Relaxed point defects in CdP2 (P43212)

Each is one defect in a periodic cell, named by the atoms that it adds and removes. Nearby atoms may have rearranged, and its site needn't be the most stable one. Unless it was free, the lattice is the bulk crystal's, which may come from another functional.

One Cd vacancy (Cd31P64, charge +1, atomic moments summing to 0.5 μB), relaxed in r2SCAN:
95
Lattice="10.6356 0 0 0 10.6356 0 0 0 19.8375" pbc="T T T"
Cd 8.588 0.863 0.944
Cd 3.364 0.824 0.957
Cd 3.312 6.109 0.959
Cd 8.672 6.107 0.979
P 1.559 4.229 1.334
P 6.824 4.306 1.283
P 6.84 9.602 1.3
P 1.533 9.645 1.359
P 2.541 2.743 2.539
P 7.838 2.808 2.489
P 10.491 5.077 2.545
P 5.213 5.215 2.493
P 2.536 8.077 2.467
P 7.907 8.121 2.464
P 5.22 10.489 2.499
P 10.524 10.527 2.473
P 4.198 3.654 3.622
P 4.189 8.968 3.638
P 9.535 3.511 3.656
P 9.559 9.004 3.665
Cd 5.993 1.821 4.008
Cd 0.658 7.091 3.993
Cd 6.032 7.16 4
Cd 3.5 4.636 5.885
Cd 8.83 4.587 5.866
Cd 3.502 9.916 5.889
Cd 8.832 9.978 5.907
P 6.961 1.118 6.249
P 1.65 6.431 6.247
P 6.997 6.434 6.238
P 1.689 1.111 6.303
P 0.138 0.133 7.44
P 5.453 0.086 7.414
P 7.856 2.742 7.446
P 2.515 2.764 7.429
P 0.146 5.398 7.408
P 5.474 5.42 7.391
P 2.546 8.062 7.44
P 7.878 8.073 7.43
P 1.024 3.783 8.636
P 6.362 3.799 8.599
P 1.037 9.101 8.599
P 6.359 9.094 8.599
Cd 4.515 7.286 8.945
Cd 9.835 7.286 8.941
Cd 4.554 1.983 8.974
Cd 9.812 1.988 8.978
Cd 1.982 4.521 10.889
Cd 7.291 4.509 10.881
Cd 1.967 9.824 10.87
Cd 7.289 9.826 10.87
P 3.773 1.036 11.211
P 9.095 1.034 11.223
P 3.793 6.355 11.211
P 9.108 6.354 11.207
P 0.09 0.134 12.41
P 5.405 0.134 12.402
P 2.75 2.546 12.381
P 8.062 2.541 12.387
P 0.09 5.453 12.411
P 5.412 5.454 12.412
P 2.75 7.859 12.376
P 8.071 7.862 12.373
P 1.122 1.643 13.569
P 6.434 1.636 13.575
P 1.125 6.959 13.575
P 6.448 6.962 13.571
Cd 4.633 3.482 13.917
Cd 9.946 3.485 13.922
Cd 4.631 8.797 13.915
Cd 9.949 8.799 13.917
Cd 1.842 0.693 15.823
Cd 7.155 0.693 15.837
Cd 1.828 6.012 15.838
Cd 7.172 6.024 15.837
P 3.675 4.207 16.169
P 9.008 4.209 16.187
P 3.68 9.517 16.178
P 8.997 9.514 16.181
P 5.183 5.245 17.331
P 10.5 10.567 17.331
P 2.77 2.583 17.362
P 8.097 2.581 17.37
P 10.511 5.235 17.364
P 2.779 7.896 17.377
P 8.107 7.892 17.393
P 5.178 10.553 17.353
P 9.6 1.541 18.536
P 4.282 1.557 18.531
P 4.278 6.846 18.546
P 9.613 6.863 18.566
Cd 0.809 3.341 18.897
Cd 6.123 3.364 18.862
Cd 0.817 8.704 18.858
Cd 6.123 8.659 18.876

One P vacancy (Cd32P63, charge +1), relaxed in r2SCAN:
95
Lattice="10.6356 0 0 0 10.6356 0 0 0 19.8375" pbc="T T T"
Cd 3.326 0.83 0.953
Cd 8.647 0.818 0.975
Cd 3.332 6.148 0.96
Cd 8.639 6.137 0.965
P 1.526 4.295 1.293
P 6.828 4.29 1.286
P 1.521 9.619 1.295
P 6.831 9.617 1.289
P 2.565 2.796 2.467
P 7.873 2.794 2.464
P 5.221 5.205 2.494
P 10.535 5.197 2.491
P 2.563 8.119 2.465
P 7.872 8.113 2.461
P 5.22 10.532 2.495
P 10.538 10.517 2.498
P 4.19 3.701 3.663
P 9.5 3.694 3.659
P 4.187 9.025 3.662
P 9.501 9.011 3.659
Cd 0.682 1.855 4.003
Cd 6.009 1.86 4.022
Cd 0.682 7.17 3.999
Cd 6 7.179 4.005
Cd 8.815 4.62 5.94
Cd 3.493 4.655 5.92
Cd 3.496 9.974 5.931
Cd 8.812 9.979 5.915
P 1.639 1.144 6.272
P 6.991 1.159 6.292
P 1.659 6.47 6.268
P 6.985 6.466 6.262
P 5.494 0.101 7.448
P 0.165 5.412 7.424
P 5.48 5.429 7.423
P 0.133 0.126 7.452
P 7.909 2.743 7.539
P 2.553 2.766 7.458
P 2.553 8.091 7.477
P 7.898 8.087 7.459
P 1.057 3.797 8.634
P 6.367 3.808 8.637
P 1.007 9.109 8.624
P 6.437 9.153 8.672
Cd 4.53 2.006 8.935
Cd 4.571 7.319 8.957
Cd 9.829 7.261 8.954
Cd 9.888 1.947 9.128
Cd 2.317 9.698 10.679
Cd 2.025 4.447 10.898
Cd 7.326 4.511 10.869
Cd 7.499 9.883 10.944
P 3.839 1.018 11.193
P 3.802 6.33 11.202
P 9.151 6.318 11.231
P 9.531 1.078 11.606
P 5.482 0.135 12.384
P 2.53 2.323 12.377
P 8.126 2.553 12.371
P 0.141 5.424 12.426
P 5.411 5.418 12.402
P 8.112 7.816 12.402
P 2.798 7.853 12.382
P 0.739 1.299 13.172
P 6.477 1.677 13.541
P 6.451 6.917 13.581
P 1.167 6.956 13.554
Cd 4.556 3.429 13.875
Cd 4.698 8.803 13.906
Cd 9.999 3.476 13.984
Cd 9.913 8.573 14.096
Cd 1.706 0.647 15.684
Cd 7.099 0.759 15.835
Cd 1.805 6.018 15.848
Cd 7.125 5.977 15.856
P 3.626 4.199 16.118
P 3.638 9.519 16.105
P 8.986 4.196 16.203
P 8.936 9.563 16.186
P 2.694 2.551 17.255
P 5.129 5.209 17.316
P 2.747 7.908 17.339
P 5.125 10.555 17.291
P 10.47 10.564 17.334
P 8.067 2.585 17.402
P 10.481 5.252 17.357
P 8.057 7.899 17.362
P 4.181 1.529 18.469
P 9.582 1.542 18.546
P 4.245 6.857 18.503
P 9.574 6.882 18.536
Cd 0.807 3.344 18.871
Cd 6.047 3.327 18.882
Cd 0.799 8.68 18.876
Cd 6.078 8.682 18.867

One P vacancy (Cd32P63, charge -1), loosely relaxed in r2SCAN:
95
Lattice="10.6356 0 0 0 10.6356 0 0 0 19.8375" pbc="T T T"
Cd 8.66 6.142 0.941
Cd 3.333 0.818 0.951
Cd 8.655 0.824 0.955
Cd 3.341 6.14 0.951
P 1.522 4.299 1.294
P 6.839 4.302 1.301
P 1.516 9.608 1.297
P 6.839 9.616 1.294
P 2.553 2.793 2.464
P 7.876 2.797 2.464
P 5.211 5.196 2.502
P 10.535 5.202 2.497
P 2.551 8.104 2.467
P 7.877 8.109 2.456
P 5.211 10.511 2.496
P 10.532 10.512 2.5
P 4.169 3.699 3.672
P 9.499 3.701 3.666
P 4.174 9.01 3.666
P 9.495 9.01 3.665
Cd 0.671 1.854 4.01
Cd 5.986 1.859 4.001
Cd 0.673 7.168 4.027
Cd 5.993 7.174 4
Cd 3.435 4.647 5.947
Cd 8.792 4.634 5.943
Cd 3.429 9.959 5.926
Cd 8.772 9.957 5.931
P 6.946 6.451 6.246
P 1.606 1.145 6.275
P 6.937 1.141 6.251
P 1.596 6.475 6.312
P 0.094 0.118 7.431
P 5.411 0.109 7.391
P 5.438 5.42 7.41
P 2.489 2.773 7.491
P 7.853 2.753 7.463
P 0.099 5.42 7.471
P 2.485 8.11 7.514
P 7.822 8.077 7.459
P 6.36 3.819 8.618
P 6.278 9.1 8.58
P 0.967 3.77 8.672
P 0.974 9.164 8.686
Cd 4.525 2.019 8.94
Cd 4.472 7.277 8.965
Cd 9.784 7.308 9.005
Cd 9.722 1.872 9.093
Cd 7.29 9.967 10.74
Cd 7.303 4.435 10.938
Cd 2.06 9.945 10.93
Cd 1.954 4.438 10.958
P 3.863 1.125 11.221
P 3.747 6.351 11.229
P 9.209 0.804 11.309
P 9.103 6.303 11.251
P 8.158 2.436 12.303
P 8.025 7.874 12.297
P 5.439 0.135 12.402
P 5.397 5.462 12.412
P 2.742 7.891 12.384
P 2.779 2.503 12.488
P 0.075 5.419 12.495
P 1.203 1.283 13.388
P 6.513 1.646 13.535
P 1.12 6.98 13.574
P 6.442 6.971 13.564
Cd 10.115 3.163 13.874
Cd 4.696 3.462 13.913
Cd 9.85 8.696 13.916
Cd 4.641 8.828 13.925
Cd 1.874 0.783 15.738
Cd 7.165 0.72 15.807
Cd 1.876 6.014 15.826
Cd 7.219 5.956 15.778
P 9.073 4.144 16.103
P 3.726 4.201 16.171
P 3.689 9.534 16.189
P 9.027 9.558 16.167
P 5.23 5.241 17.328
P 10.528 5.216 17.31
P 8.128 7.886 17.321
P 5.21 10.556 17.336
P 10.553 10.564 17.326
P 2.817 2.582 17.376
P 8.134 2.581 17.358
P 2.815 7.891 17.377
P 4.318 1.544 18.547
P 9.624 1.529 18.537
P 9.617 6.842 18.505
P 4.326 6.856 18.541
Cd 6.164 8.672 18.846
Cd 0.828 3.346 18.858
Cd 6.16 3.355 18.86
Cd 0.823 8.663 18.853

One P vacancy (Cd32P63, charge -3), relaxed in r2SCAN:
95
Lattice="10.6356 0 0 0 10.6356 0 0 0 19.8375" pbc="T T T"
Cd 3.364 0.834 0.985
Cd 8.706 0.86 1.02
Cd 3.362 6.139 0.982
Cd 8.704 6.138 0.998
P 1.54 4.302 1.307
P 6.89 4.291 1.316
P 1.55 9.627 1.305
P 6.882 9.641 1.289
P 2.583 2.802 2.477
P 7.925 2.82 2.539
P 5.252 5.199 2.501
P 10.58 5.22 2.543
P 2.59 8.117 2.467
P 7.912 8.131 2.461
P 5.258 10.526 2.505
P 10.586 10.539 2.536
P 4.238 9.002 3.649
P 4.196 3.721 3.683
P 9.53 9.029 3.673
P 9.537 3.759 3.754
Cd 6.058 7.156 4.046
Cd 0.724 1.899 4.109
Cd 6.007 1.882 4.064
Cd 0.732 7.206 4.097
Cd 3.492 9.95 5.907
Cd 3.45 4.573 6.025
Cd 8.852 9.97 5.977
Cd 9.052 4.683 6.223
P 6.993 1.133 6.281
P 1.765 1.163 6.296
P 7.048 6.435 6.274
P 1.649 6.468 6.32
P 5.457 0.102 7.407
P 0.174 0.162 7.417
P 5.508 5.413 7.401
P 2.565 8.111 7.436
P 7.917 2.721 7.524
P 2.417 2.814 7.531
P 7.867 8.096 7.478
P 0.366 5.384 7.727
P 6.38 3.783 8.62
P 6.325 9.111 8.604
P 1.048 9.16 8.596
Cd 4.431 2.032 8.819
Cd 9.864 7.304 8.905
Cd 4.493 7.27 8.967
Cd 9.962 2.076 9.069
Cd 0.974 3.914 10.187
Cd 7.355 4.5 10.858
Cd 1.987 9.838 10.857
Cd 7.203 9.769 10.909
P 9.047 0.899 11.249
P 3.763 1.081 11.165
P 3.732 6.223 11.155
P 9.085 6.402 11.223
P 2.627 2.616 12.214
P 0.103 5.42 12.304
P 2.763 7.785 12.299
P 0.079 0.086 12.438
P 5.326 0.154 12.422
P 8.042 2.46 12.363
P 5.402 5.447 12.361
P 8.045 7.858 12.441
P 1.114 1.651 13.53
P 1.133 6.905 13.52
P 6.383 1.65 13.583
P 6.403 6.931 13.591
Cd 4.524 3.503 13.778
Cd 9.929 3.498 13.824
Cd 9.991 8.745 13.922
Cd 4.578 8.763 13.859
Cd 1.842 0.698 15.777
Cd 7.155 0.674 15.798
Cd 1.851 5.986 15.776
Cd 7.158 5.983 15.817
P 3.695 4.169 16.154
P 9.014 4.177 16.153
P 3.674 9.494 16.161
P 9.008 9.498 16.179
P 5.184 5.205 17.338
P 10.51 5.221 17.322
P 5.178 10.528 17.327
P 10.51 10.545 17.34
P 2.784 2.559 17.367
P 8.104 2.557 17.363
P 2.774 7.866 17.364
P 8.101 7.872 17.379
P 4.288 1.522 18.535
P 9.606 1.532 18.543
P 4.284 6.84 18.533
P 9.613 6.839 18.541
Cd 6.146 3.338 18.891
Cd 0.819 3.353 18.879
Cd 0.82 8.665 18.884
Cd 6.131 8.663 18.881

One P vacancy (Cd32P63, charge -2, atomic moments summing to 0.5 μB), relaxed in r2SCAN:
95
Lattice="10.6356 0 0 0 10.6356 0 0 0 19.8375" pbc="T T T"
Cd 3.36 0.825 0.985
Cd 8.703 0.853 1.014
Cd 3.357 6.133 0.983
Cd 8.689 6.132 0.993
P 1.539 4.292 1.317
P 6.869 4.285 1.332
P 1.546 9.614 1.316
P 6.874 9.636 1.296
P 2.576 2.79 2.489
P 7.921 2.815 2.54
P 5.234 5.188 2.526
P 10.571 5.21 2.54
P 2.583 8.106 2.486
P 7.905 8.124 2.463
P 5.252 10.523 2.513
P 10.581 10.529 2.543
P 4.175 3.71 3.714
P 4.23 9.001 3.663
P 9.529 9.012 3.674
P 9.537 3.745 3.753
Cd 6.048 7.155 4.037
Cd 0.72 1.884 4.107
Cd 6.005 1.88 4.059
Cd 0.72 7.175 4.104
Cd 3.489 9.948 5.916
Cd 8.838 9.962 5.949
Cd 3.409 4.55 6.077
Cd 9.012 4.686 6.171
P 7.013 1.143 6.281
P 1.75 1.163 6.323
P 7.026 6.434 6.274
P 1.61 6.433 6.365
P 0.169 0.132 7.404
P 5.473 0.107 7.396
P 5.5 5.4 7.41
P 2.548 8.093 7.446
P 7.928 2.738 7.523
P 7.849 8.103 7.463
P 2.426 2.76 7.628
P 0.262 5.445 7.766
P 6.385 3.777 8.629
P 6.327 9.123 8.606
P 1.052 9.159 8.611
Cd 4.483 1.997 8.855
Cd 9.819 7.387 8.939
Cd 10.01 2.055 9.023
Cd 4.503 7.279 8.96
Cd 1.196 4.087 10.082
Cd 7.323 4.505 10.87
Cd 1.993 9.83 10.87
Cd 7.248 9.813 10.884
P 3.724 6.223 11.132
P 9.096 0.977 11.234
P 3.78 1.056 11.164
P 9.064 6.4 11.202
P 2.639 2.612 12.179
P 0.079 5.398 12.263
P 2.752 7.773 12.288
P 0.089 0.103 12.437
P 5.357 0.149 12.415
P 8.054 2.498 12.381
P 5.388 5.443 12.356
P 8.036 7.865 12.42
P 1.142 1.659 13.522
P 1.124 6.868 13.488
P 6.393 1.656 13.581
P 6.396 6.935 13.572
Cd 4.521 3.5 13.785
Cd 9.955 3.495 13.852
Cd 9.987 8.733 13.911
Cd 4.574 8.766 13.855
Cd 1.852 0.702 15.785
Cd 7.161 0.68 15.806
Cd 1.847 5.984 15.774
Cd 7.156 5.99 15.813
P 3.693 4.167 16.151
P 9.016 4.185 16.155
P 3.677 9.496 16.154
P 9.014 9.498 16.17
P 5.186 5.205 17.331
P 10.514 5.224 17.326
P 5.182 10.527 17.324
P 10.515 10.545 17.332
P 2.787 2.559 17.368
P 8.108 2.562 17.364
P 2.776 7.867 17.355
P 8.104 7.874 17.372
P 4.292 1.519 18.535
P 9.61 1.53 18.54
P 4.281 6.836 18.53
P 9.611 6.84 18.541
Cd 6.144 3.339 18.892
Cd 0.822 3.351 18.881
Cd 0.822 8.665 18.882
Cd 6.131 8.66 18.879

One interstitial Cd atom (Cd33P64, charge +2), relaxed in r2SCAN:
97
Lattice="10.6356 0 0 0 10.6356 0 0 0 19.8375" pbc="T T T"
Cd 3.114 0.294 0.584
Cd 8.656 0.813 0.949
Cd 3.357 6.169 0.979
Cd 8.7 6.183 0.969
Cd 4.856 2.467 1.072
P 1.541 4.331 1.28
P 1.355 9.387 1.336
P 6.841 9.614 1.26
P 6.799 4.26 1.399
P 2.622 2.82 2.425
P 5.188 10.555 2.397
P 7.891 2.746 2.539
P 10.539 5.175 2.497
P 2.549 8.055 2.549
P 7.826 8.112 2.47
P 10.494 10.477 2.513
P 5.205 5.261 2.609
P 9.536 3.668 3.687
P 9.449 8.993 3.689
P 4.13 9.123 3.653
P 4.16 3.756 3.772
Cd 0.689 1.792 4.015
Cd 5.971 1.862 4.113
Cd 0.619 7.149 4.069
Cd 5.956 7.3 4.087
Cd 8.789 4.654 5.945
Cd 3.448 4.69 6.039
Cd 3.469 9.986 5.976
Cd 8.787 9.957 5.961
P 6.953 1.121 6.295
P 1.646 1.162 6.273
P 1.606 6.466 6.292
P 6.955 6.478 6.267
P 0.124 0.131 7.416
P 5.454 5.452 7.444
P 5.436 0.112 7.456
P 2.518 2.779 7.495
P 7.84 2.773 7.459
P 0.101 5.436 7.456
P 2.521 8.094 7.467
P 7.846 8.092 7.482
P 1.001 3.811 8.644
P 6.344 3.816 8.626
P 1.02 9.147 8.619
P 6.339 9.126 8.644
Cd 4.508 2.011 8.984
Cd 9.811 1.999 8.968
Cd 4.5 7.33 8.978
Cd 9.824 7.337 8.986
Cd 1.981 4.516 10.888
Cd 7.31 4.524 10.876
Cd 1.988 9.841 10.875
Cd 7.304 9.834 10.891
P 3.796 1.038 11.223
P 9.112 1.03 11.211
P 3.787 6.352 11.212
P 9.116 6.358 11.222
P 0.103 0.136 12.405
P 5.419 0.142 12.416
P 2.757 2.543 12.383
P 8.078 2.543 12.364
P 0.104 5.462 12.416
P 5.416 5.457 12.399
P 2.755 7.862 12.373
P 8.075 7.862 12.381
P 1.133 1.64 13.572
P 6.453 1.656 13.566
P 1.135 6.969 13.575
P 6.441 6.966 13.561
Cd 4.645 3.489 13.886
Cd 9.97 3.473 13.869
Cd 4.635 8.799 13.888
Cd 9.966 8.8 13.888
Cd 7.206 0.64 15.752
Cd 1.849 0.675 15.804
Cd 1.851 6.01 15.809
Cd 7.2 5.99 15.76
P 9.029 4.17 16.132
P 3.691 4.198 16.155
P 3.696 9.503 16.17
P 9.033 9.491 16.165
P 8.168 2.511 17.305
P 2.773 2.591 17.348
P 10.51 5.205 17.315
P 5.175 5.292 17.285
P 8.1 7.863 17.329
P 5.236 10.514 17.295
P 10.529 10.524 17.346
P 2.795 7.887 17.379
P 4.272 1.498 18.456
P 9.64 1.516 18.546
P 9.571 6.799 18.509
P 4.297 6.864 18.555
Cd 6.333 3.524 18.66
Cd 0.765 8.581 18.807
Cd 6.167 8.637 18.842
Cd 0.812 3.355 18.87

One interstitial Cd atom (Cd33P64, charge -2), loosely relaxed in r2SCAN:
97
Lattice="10.6356 0 0 0 10.6356 0 0 0 19.8375" pbc="T T T"
Cd 2.191 6.35 0.153
Cd 8.654 0.707 0.86
Cd 3.354 0.835 0.91
Cd 8.612 6.038 0.944
P 6.872 9.5 1.239
P 1.428 9.788 1.218
P 6.898 4.143 1.344
P 1.639 4.114 1.423
P 2.482 8.205 2.264
P 8.037 2.655 2.427
P 10.555 5.125 2.426
P 5.252 10.452 2.382
P 7.859 8.016 2.472
P 10.467 10.547 2.504
P 2.674 2.593 2.632
P 5.435 4.947 2.705
Cd 3.01 5.797 3.224
P 4.121 9.025 3.557
P 9.546 3.651 3.659
P 9.453 9.001 3.657
P 4.443 3.339 3.781
Cd 6.253 1.571 3.937
Cd 0.602 7.203 3.956
Cd 5.898 7.166 4.011
Cd 0.662 1.806 4.055
Cd 3.496 4.69 5.855
Cd 8.756 4.666 5.867
Cd 3.477 9.948 5.864
Cd 8.837 9.895 5.966
P 1.644 1.128 6.301
P 7.015 1.077 6.294
P 1.552 6.47 6.311
P 6.931 6.483 6.276
P 5.458 0.081 7.41
P 2.532 2.803 7.442
P 7.868 2.766 7.441
P 5.437 5.423 7.437
P 0.141 0.101 7.467
P 0.046 5.418 7.477
P 2.517 8.105 7.474
P 7.85 8.065 7.514
P 1.016 3.8 8.63
P 6.355 3.789 8.609
P 1.043 9.135 8.676
P 6.337 9.112 8.651
Cd 4.5 1.99 8.91
Cd 4.487 7.315 8.948
Cd 9.825 2.003 8.957
Cd 9.841 7.333 9
Cd 1.979 4.512 10.874
Cd 7.319 4.5 10.858
Cd 2.012 9.843 10.908
Cd 7.333 9.844 10.873
P 3.82 1.048 11.194
P 9.132 1.048 11.219
P 9.129 6.337 11.225
P 3.783 6.355 11.205
P 0.116 0.145 12.418
P 5.447 0.153 12.39
P 2.776 2.542 12.367
P 8.098 2.55 12.389
P 5.418 5.443 12.372
P 0.117 5.45 12.432
P 2.774 7.856 12.397
P 8.088 7.853 12.363
P 6.457 6.939 13.539
P 1.161 1.641 13.58
P 6.464 1.651 13.575
P 1.151 6.949 13.602
Cd 4.65 3.488 13.917
Cd 9.984 3.474 13.945
Cd 4.695 8.805 13.889
Cd 9.975 8.789 13.902
Cd 1.888 0.664 15.837
Cd 7.194 0.693 15.831
Cd 7.162 5.904 15.765
Cd 1.826 6.035 15.922
P 9.008 9.509 16.124
P 3.773 9.552 16.119
P 3.674 4.2 16.156
P 9.044 4.192 16.191
P 8.016 7.853 17.236
P 5.2 5.227 17.309
P 2.847 7.957 17.329
P 10.538 10.5 17.299
P 5.244 10.57 17.341
P 2.782 2.574 17.36
P 8.126 2.569 17.358
P 10.515 5.238 17.449
P 9.637 1.488 18.489
P 4.309 1.557 18.509
P 4.306 6.836 18.509
P 9.455 6.885 18.517
Cd 6.132 8.595 18.829
Cd 0.823 3.296 18.94
Cd 6.145 3.366 18.872
Cd 0.752 8.557 18.897

One interstitial Cd atom (Cd33P64, charge +1, atomic moments summing to 0.5 μB), loosely relaxed in r2SCAN:
97
Lattice="10.6356 0 0 0 10.6356 0 0 0 19.8375" pbc="T T T"
Cd 3.068 0.55 0.757
Cd 8.607 0.829 0.958
Cd 3.346 6.143 0.955
Cd 8.757 6.247 1.002
Cd 5.225 2.278 1.179
P 1.557 4.29 1.283
P 6.916 4.407 1.346
P 1.38 9.465 1.329
P 6.81 9.613 1.308
P 2.609 2.768 2.421
P 7.917 2.829 2.498
P 10.596 5.205 2.504
P 5.233 5.258 2.532
P 2.519 8.044 2.51
P 7.834 8.122 2.503
P 5.15 10.495 2.488
P 10.485 10.51 2.512
P 4.203 3.721 3.679
P 9.558 3.718 3.678
P 4.105 8.992 3.691
P 9.454 9.024 3.699
Cd 0.694 1.836 3.998
Cd 6.029 1.847 4.088
Cd 0.625 7.182 4.06
Cd 5.963 7.224 4.072
Cd 3.459 4.672 5.949
Cd 8.801 4.654 5.935
Cd 3.459 9.965 5.958
Cd 8.797 9.958 5.969
P 1.639 1.149 6.26
P 6.967 1.127 6.3
P 1.62 6.469 6.279
P 6.959 6.46 6.276
P 0.133 0.124 7.431
P 5.438 0.106 7.44
P 0.122 5.431 7.445
P 5.445 5.431 7.43
P 2.531 2.775 7.457
P 7.852 2.776 7.469
P 2.521 8.087 7.479
P 7.846 8.083 7.482
P 1.028 3.806 8.629
P 6.339 3.807 8.625
P 1.018 9.133 8.633
P 6.334 9.118 8.635
Cd 4.5 2.001 8.965
Cd 9.827 2.004 8.969
Cd 4.5 7.31 8.968
Cd 9.824 7.319 8.976
Cd 1.984 4.511 10.882
Cd 7.301 4.513 10.877
Cd 1.982 9.831 10.882
Cd 7.3 9.83 10.881
P 3.791 1.03 11.211
P 9.108 1.029 11.209
P 3.79 6.345 11.214
P 9.109 6.347 11.215
P 0.094 0.132 12.406
P 5.413 0.132 12.409
P 2.754 2.534 12.374
P 8.071 2.536 12.372
P 5.416 5.45 12.405
P 0.098 5.451 12.408
P 2.753 7.852 12.372
P 8.074 7.856 12.373
P 1.127 1.637 13.566
P 6.444 1.641 13.568
P 1.125 6.96 13.568
P 6.446 6.959 13.562
Cd 4.637 3.476 13.892
Cd 9.96 3.473 13.887
Cd 4.635 8.788 13.893
Cd 9.955 8.794 13.899
Cd 7.166 0.646 15.787
Cd 1.831 0.664 15.803
Cd 1.827 6.009 15.814
Cd 7.185 6.004 15.789
P 3.663 4.201 16.14
P 9.013 4.183 16.142
P 3.673 9.494 16.15
P 9.003 9.493 16.164
P 8.136 2.53 17.314
P 2.738 2.588 17.324
P 10.499 5.215 17.326
P 5.157 5.281 17.274
P 5.187 10.521 17.301
P 10.499 10.535 17.333
P 2.77 7.886 17.363
P 8.085 7.876 17.357
P 4.24 1.518 18.456
P 9.606 1.518 18.543
P 9.584 6.829 18.514
P 4.277 6.863 18.531
Cd 6.26 3.497 18.69
Cd 0.776 8.625 18.822
Cd 0.793 3.346 18.871
Cd 6.132 8.659 18.871

One interstitial P atom (Cd32P65, charge +1), loosely relaxed in r2SCAN:
97
Lattice="10.6356 0 0 0 10.6356 0 0 0 19.8375" pbc="T T T"
Cd 3.353 0.653 0.766
Cd 8.652 0.802 0.92
Cd 8.55 6.155 0.875
Cd 3.461 6.289 0.954
P 6.817 4.281 1.223
P 1.457 2.408 1.349
P 1.472 9.555 1.325
P 6.79 9.636 1.267
P 1.538 4.573 1.655
P 7.838 2.782 2.391
P 7.809 8.112 2.426
P 5.276 5.24 2.463
P 2.503 8.086 2.522
P 5.145 10.525 2.466
P 10.468 10.484 2.511
P 10.309 5.288 2.557
P 2.323 3.316 3.202
P 4.39 3.749 3.73
P 9.355 3.707 3.677
P 4.151 9.021 3.666
P 9.407 8.986 3.656
Cd 6.053 1.773 3.977
Cd 5.992 7.214 4.022
Cd 0.583 7.202 4.079
Cd 0.326 1.757 4.193
Cd 3.455 9.941 5.932
Cd 8.771 9.928 5.943
Cd 3.505 4.636 5.988
Cd 8.729 4.647 5.963
P 1.605 1.094 6.28
P 6.946 1.115 6.254
P 1.63 6.422 6.252
P 6.919 6.459 6.268
P 0.108 0.058 7.448
P 5.431 0.092 7.411
P 0.114 5.393 7.406
P 2.51 2.73 7.451
P 7.83 2.739 7.461
P 5.442 5.427 7.467
P 2.523 8.054 7.45
P 7.83 8.065 7.471
P 1.009 3.776 8.611
P 6.333 3.777 8.629
P 1.017 9.072 8.628
P 6.327 9.117 8.622
Cd 4.495 1.969 8.955
Cd 9.811 1.968 8.957
Cd 4.494 7.318 8.977
Cd 9.814 7.27 8.952
Cd 1.988 4.48 10.863
Cd 7.318 4.477 10.87
Cd 1.99 9.792 10.872
Cd 7.308 9.805 10.87
P 3.799 0.992 11.199
P 9.116 1.002 11.202
P 3.795 6.317 11.204
P 9.123 6.31 11.2
P 0.103 0.1 12.391
P 5.424 0.1 12.397
P 2.764 2.504 12.354
P 8.086 2.508 12.367
P 0.11 5.416 12.399
P 5.431 5.424 12.384
P 2.761 7.819 12.369
P 8.085 7.822 12.351
P 1.137 1.607 13.546
P 6.455 1.612 13.551
P 1.137 6.922 13.564
P 6.467 6.922 13.552
Cd 9.972 3.445 13.892
Cd 4.657 3.451 13.862
Cd 4.657 8.747 13.877
Cd 9.968 8.756 13.875
Cd 1.867 0.598 15.754
Cd 7.206 0.627 15.762
Cd 1.861 5.977 15.81
Cd 7.199 5.967 15.795
P 3.72 4.182 16.109
P 3.701 9.445 16.13
P 9.03 9.454 16.139
P 9.039 4.159 16.158
P 2.868 2.494 17.236
P 8.111 2.521 17.314
P 5.215 5.195 17.294
P 10.53 5.203 17.339
P 8.121 7.845 17.343
P 5.232 10.479 17.251
P 10.528 10.497 17.294
P 2.794 7.855 17.36
P 4.352 1.476 18.43
P 9.597 1.472 18.484
P 4.322 6.821 18.492
P 9.625 6.83 18.526
Cd 0.884 3.217 18.64
Cd 6.15 3.303 18.804
Cd 6.157 8.644 18.832
Cd 0.821 8.641 18.859
